Relaxed surfaces of Ge3Al4O12 (C2/m)

Miller indices refer to the conventional cell with roughly a = 13.4 Å, b = 2.9 Å, c = 9.9 Å, beta = 107.0°. A slab's termination, or an adsorbate's site, needn't be the most stable one. Unless it was free, the lattice is the bulk crystal's, which may come from another functional.

A (201) slab (8 Al, 6 Ge and 24 O atoms), relaxed in r2SCAN:
38
Lattice="2.8884 0 0 -1.4442 13.5861 0 0 0 24.1351" pbc="T T F"
O 1.444 12.906 6.978
O 1.444 6.73 7.743
Al 0 12.938 7.805
O 0 9.016 8.453
Ge 0 7.152 8.707
Al 1.444 10.115 8.774
O 0 11.368 8.843
O 1.444 0.671 9.093
O 0 5.177 9.456
O 0 2.859 9.807
Ge 1.444 4.09 9.886
O 1.444 7.416 10.126
Ge 0 0.909 10.297
O 1.444 10.191 10.659
O 1.444 12.705 10.723
Al 0 11.6 10.824
Al 1.444 8.575 11.401
O 1.444 1.329 11.463
O 1.444 4.344 11.717
O 0 8.42 12.418
Al 0 4.188 12.734
O 0 11.435 12.672
Al 1.444 1.164 13.312
O 0 0.059 13.412
O 0 2.572 13.476
Ge 1.444 11.854 13.838
O 0 5.348 14.009
Ge 0 8.673 14.249
O 1.444 9.904 14.328
O 1.444 7.586 14.679
O 0 12.092 15.042
O 1.444 1.396 15.292
Al 0 2.648 15.361
Ge 1.444 5.611 15.428
O 1.444 3.747 15.683
Al 0 13.411 16.33
O 0 6.033 16.392
O 1.444 13.444 17.158

A (201) slab with H added as an adsorbate (16 Al, 12 Ge, 1 H and 48 O atoms, net moment 0.3 μB), relaxed in r2SCAN with the first 54 atoms held:
77
Lattice="5.7767 0 0 -1.4442 13.5861 0 0 0 24.1351" pbc="T T F"
O 1.444 12.906 5.728
O 4.333 12.906 5.728
O 1.444 6.73 6.493
O 4.333 6.73 6.493
Al 0 12.938 6.555
Al 2.888 12.938 6.555
O 0 9.016 7.203
O 2.888 9.016 7.203
Ge 0 7.152 7.457
Ge 2.888 7.152 7.457
Al 1.444 10.115 7.524
Al 4.333 10.115 7.524
O 0 11.368 7.593
O 2.888 11.368 7.593
O 1.444 0.671 7.843
O 4.333 0.671 7.843
O 0 5.177 8.206
O 2.888 5.177 8.206
O 0 2.859 8.557
O 2.888 2.859 8.557
Ge 1.444 4.09 8.636
Ge 4.333 4.09 8.636
O 1.444 7.416 8.876
O 4.333 7.416 8.876
Ge 0 0.909 9.047
Ge 2.888 0.909 9.047
O 1.444 10.191 9.409
O 4.333 10.191 9.409
O 1.444 12.705 9.473
O 4.333 12.705 9.473
Al 0 11.6 9.574
Al 2.888 11.6 9.574
O 1.444 1.329 10.213
O 4.333 1.329 10.213
Al 1.444 8.575 10.151
Al 4.333 8.575 10.151
O 1.444 4.344 10.467
O 4.333 4.344 10.467
O 0 8.42 11.168
O 2.888 8.42 11.168
O 0 11.435 11.422
O 2.888 11.435 11.422
Al 0 4.188 11.484
Al 2.888 4.188 11.484
Al 1.444 1.164 12.062
Al 4.333 1.164 12.062
O 0 0.059 12.162
O 2.888 0.059 12.162
O 0 2.572 12.226
O 2.888 2.572 12.226
Ge 1.444 11.854 12.588
Ge 4.333 11.854 12.588
O 0 5.348 12.759
O 2.888 5.348 12.759
Ge 0 8.695 12.998
Ge 2.888 8.687 13.043
O 1.429 9.897 13.104
O 4.347 9.897 13.104
O 1.406 7.525 13.487
O 4.371 7.526 13.488
O 0 12.113 13.801
O 2.888 12.105 13.802
O 1.445 1.427 14.066
O 4.332 1.426 14.065
Al 0 2.659 14.094
Al 2.888 2.659 14.101
Ge 1.499 5.644 14.065
Ge 4.278 5.644 14.065
O 1.437 3.797 14.399
O 4.34 3.796 14.4
O 2.888 6.014 15.145
Al 0 13.42 15.084
Al 2.888 13.417 15.083
O 0 5.923 15.226
H 0.001 6.733 15.75
O 1.444 13.465 15.92
O 4.332 13.463 15.918

A (201) slab with H added as an adsorbate (16 Al, 12 Ge, 1 H and 48 O atoms, net moment 0.3 μB), relaxed in r2SCAN with the first 54 atoms held:
77
Lattice="5.7767 0 0 -1.4442 13.5861 0 0 0 24.1351" pbc="T T F"
O 1.444 12.906 5.728
O 4.333 12.906 5.728
O 1.444 6.73 6.493
O 4.333 6.73 6.493
Al 0 12.938 6.555
Al 2.888 12.938 6.555
O 0 9.016 7.203
O 2.888 9.016 7.203
Ge 0 7.152 7.457
Ge 2.888 7.152 7.457
Al 1.444 10.115 7.524
Al 4.333 10.115 7.524
O 0 11.368 7.593
O 2.888 11.368 7.593
O 1.444 0.671 7.843
O 4.333 0.671 7.843
O 0 5.177 8.206
O 2.888 5.177 8.206
O 0 2.859 8.557
O 2.888 2.859 8.557
Ge 1.444 4.09 8.636
Ge 4.333 4.09 8.636
O 1.444 7.416 8.876
O 4.333 7.416 8.876
Ge 0 0.909 9.047
Ge 2.888 0.909 9.047
O 1.444 10.191 9.409
O 4.333 10.191 9.409
O 1.444 12.705 9.473
O 4.333 12.705 9.473
Al 0 11.6 9.574
Al 2.888 11.6 9.574
O 1.444 1.329 10.213
O 4.333 1.329 10.213
Al 1.444 8.575 10.151
Al 4.333 8.575 10.151
O 1.444 4.344 10.467
O 4.333 4.344 10.467
O 0 8.42 11.168
O 2.888 8.42 11.168
O 0 11.435 11.422
O 2.888 11.435 11.422
Al 0 4.188 11.484
Al 2.888 4.188 11.484
Al 1.444 1.164 12.062
Al 4.333 1.164 12.062
O 0 0.059 12.162
O 2.888 0.059 12.162
O 0 2.572 12.226
O 2.888 2.572 12.226
Ge 1.444 11.854 12.588
Ge 4.333 11.854 12.588
O 0 5.348 12.759
O 2.888 5.348 12.759
Ge 0 8.705 13.013
Ge 2.888 8.705 13.013
O 1.444 9.962 13.12
O 4.333 9.965 13.122
O 1.444 7.596 13.436
O 4.332 7.597 13.436
O 0.011 12.147 13.836
O 2.878 12.148 13.836
O 1.461 1.421 14.107
O 4.316 1.422 14.107
Al 0 2.762 14.088
Al 2.888 2.767 14.078
Ge 1.444 5.709 14.145
Ge 4.333 5.709 14.146
O 1.443 3.789 14.438
O 4.334 3.789 14.439
Al -0.068 13.463 15.009
Al 2.958 13.464 15.009
O 0 6.043 15.151
O 2.888 6.041 15.151
O 1.445 13.437 15.968
O 4.333 13.433 15.982
H 1.446 13.078 16.859

A (201) slab (16 Al, 12 Ge and 48 O atoms), relaxed in HSE06+D4 with the first 54 atoms held:
76
Lattice="5.7767 0 0 -1.4442 13.5861 0 0 0 24.1351" pbc="T T F"
O 1.444 12.906 5.728
O 4.333 12.906 5.728
O 1.444 6.73 6.493
O 4.333 6.73 6.493
Al 0 12.938 6.555
Al 2.888 12.938 6.555
O 0 9.016 7.203
O 2.888 9.016 7.203
Ge 0 7.152 7.457
Ge 2.888 7.152 7.457
Al 1.444 10.115 7.524
Al 4.333 10.115 7.524
O 0 11.368 7.593
O 2.888 11.368 7.593
O 1.444 0.671 7.843
O 4.333 0.671 7.843
O 0 5.177 8.206
O 2.888 5.177 8.206
O 0 2.859 8.557
O 2.888 2.859 8.557
Ge 1.444 4.09 8.636
Ge 4.333 4.09 8.636
O 1.444 7.416 8.876
O 4.333 7.416 8.876
Ge 0 0.909 9.047
Ge 2.888 0.909 9.047
O 1.444 10.191 9.409
O 4.333 10.191 9.409
O 1.444 12.705 9.473
O 4.333 12.705 9.473
Al 0 11.6 9.574
Al 2.888 11.6 9.574
O 1.444 1.329 10.213
O 4.333 1.329 10.213
Al 1.444 8.575 10.151
Al 4.333 8.575 10.151
O 1.444 4.344 10.467
O 4.333 4.344 10.467
O 0 8.42 11.168
O 2.888 8.42 11.168
O 0 11.435 11.422
O 2.888 11.435 11.422
Al 0 4.188 11.484
Al 2.888 4.188 11.484
Al 1.444 1.164 12.062
Al 4.333 1.164 12.062
O 0 0.059 12.162
O 2.888 0.059 12.162
O 0 2.572 12.226
O 2.888 2.572 12.226
Ge 1.444 11.854 12.588
Ge 4.333 11.854 12.588
O 0 5.348 12.759
O 2.888 5.348 12.759
Ge 0 8.678 12.989
Ge 2.888 8.678 12.989
O 1.444 9.904 13.069
O 4.332 9.904 13.069
O 1.444 7.598 13.416
O 4.333 7.598 13.416
O 0 12.095 13.779
O 2.888 12.095 13.779
O 1.444 1.404 14.027
O 4.332 1.404 14.027
Al 0 2.653 14.093
Al 2.888 2.653 14.093
Ge 1.444 5.61 14.163
Ge 4.333 5.61 14.163
O 1.444 3.75 14.412
O 4.333 3.75 14.412
O 0 6.031 15.118
O 2.888 6.031 15.118
Al 0 13.421 15.054
Al 2.888 13.421 15.054
O 1.444 13.454 15.875
O 4.333 13.454 15.875

A (201) slab with H added as an adsorbate (16 Al, 12 Ge, 1 H and 48 O atoms, net moment 1 μB), relaxed in HSE06+D4 with the first 54 atoms held:
77
Lattice="5.7767 0 0 -1.4442 13.5861 0 0 0 24.1351" pbc="T T F"
O 1.444 12.906 5.728
O 4.333 12.906 5.728
O 1.444 6.73 6.493
O 4.333 6.73 6.493
Al 0 12.938 6.555
Al 2.888 12.938 6.555
O 0 9.016 7.203
O 2.888 9.016 7.203
Ge 0 7.152 7.457
Ge 2.888 7.152 7.457
Al 1.444 10.115 7.524
Al 4.333 10.115 7.524
O 0 11.368 7.593
O 2.888 11.368 7.593
O 1.444 0.671 7.843
O 4.333 0.671 7.843
O 0 5.177 8.206
O 2.888 5.177 8.206
O 0 2.859 8.557
O 2.888 2.859 8.557
Ge 1.444 4.09 8.636
Ge 4.333 4.09 8.636
O 1.444 7.416 8.876
O 4.333 7.416 8.876
Ge 0 0.909 9.047
Ge 2.888 0.909 9.047
O 1.444 10.191 9.409
O 4.333 10.191 9.409
O 1.444 12.705 9.473
O 4.333 12.705 9.473
Al 0 11.6 9.574
Al 2.888 11.6 9.574
O 1.444 1.329 10.213
O 4.333 1.329 10.213
Al 1.444 8.575 10.151
Al 4.333 8.575 10.151
O 1.444 4.344 10.467
O 4.333 4.344 10.467
O 0 8.42 11.168
O 2.888 8.42 11.168
O 0 11.435 11.422
O 2.888 11.435 11.422
Al 0 4.188 11.484
Al 2.888 4.188 11.484
Al 1.444 1.164 12.062
Al 4.333 1.164 12.062
O 0 0.059 12.162
O 2.888 0.059 12.162
O 0 2.572 12.226
O 2.888 2.572 12.226
Ge 1.444 11.854 12.588
Ge 4.333 11.854 12.588
O 0 5.348 12.759
O 2.888 5.348 12.759
Ge 0 8.688 12.956
O 1.364 9.92 13.057
O 4.412 9.92 13.058
Ge 2.888 8.737 13.174
O 1.332 7.501 13.447
O 4.446 7.501 13.446
O 0 12.147 13.782
O 2.888 12.106 13.786
O 4.332 1.447 14.043
O 1.445 1.454 14.046
Ge 1.492 5.679 14.04
Ge 4.287 5.679 14.038
Al 0 2.684 14.08
Al 2.888 2.685 14.086
O 1.439 3.82 14.37
O 4.339 3.818 14.37
O 2.89 6.051 15.101
Al 0 13.446 15.054
Al 2.888 13.436 15.051
O 0 5.91 15.217
H -0.003 6.704 15.759
O 1.445 13.494 15.881
O 4.331 13.495 15.881
